Relaxed structures from a DFT study of the gas-phase protolysis Rh(Me-amd)(CO)2 + CH3OH → Rh(CH3O)(CO)2 + HMe-amd; HMe-amd: N,N'-dimethylacetamidine, Me-amd: N,N'-dimethylacetamidinate

They can include metastable forms and fragments. Learned potentials proposed many of the starting structures.

The products' complex (7 C, 13 H, 2 N, 3 O and 1 Rh atoms, singlet), relaxed in ωB97X-D3(BJ):
26
pbc="F F F"
Rh -0.752 -0.495 -1.668
C 2.162 -0.247 1.955
H 3.084 -0.475 1.403
H 2.324 0.7 2.5
H 2.009 -1.054 2.69
N 1.082 -0.166 0.995
C -0.185 0.17 1.272
C -0.557 0.455 2.708
H -0.564 1.543 2.882
H 0.16 0.007 3.405
H -1.557 0.068 2.941
N -1.058 0.253 0.303
C -2.392 0.763 0.609
H -3.045 -0.016 1.044
H -2.369 1.621 1.299
H -2.86 1.11 -0.321
C -2.411 -1.318 -1.587
O -3.421 -1.853 -1.521
C -0.505 -1.131 -3.398
O -0.353 -1.518 -4.461
C 1.996 0.329 -2.636
H 2.913 0.872 -2.336
H 2.304 -0.697 -2.928
H 1.61 0.829 -3.547
O 1.07 0.345 -1.588
H 1.314 -0.094 -0.016
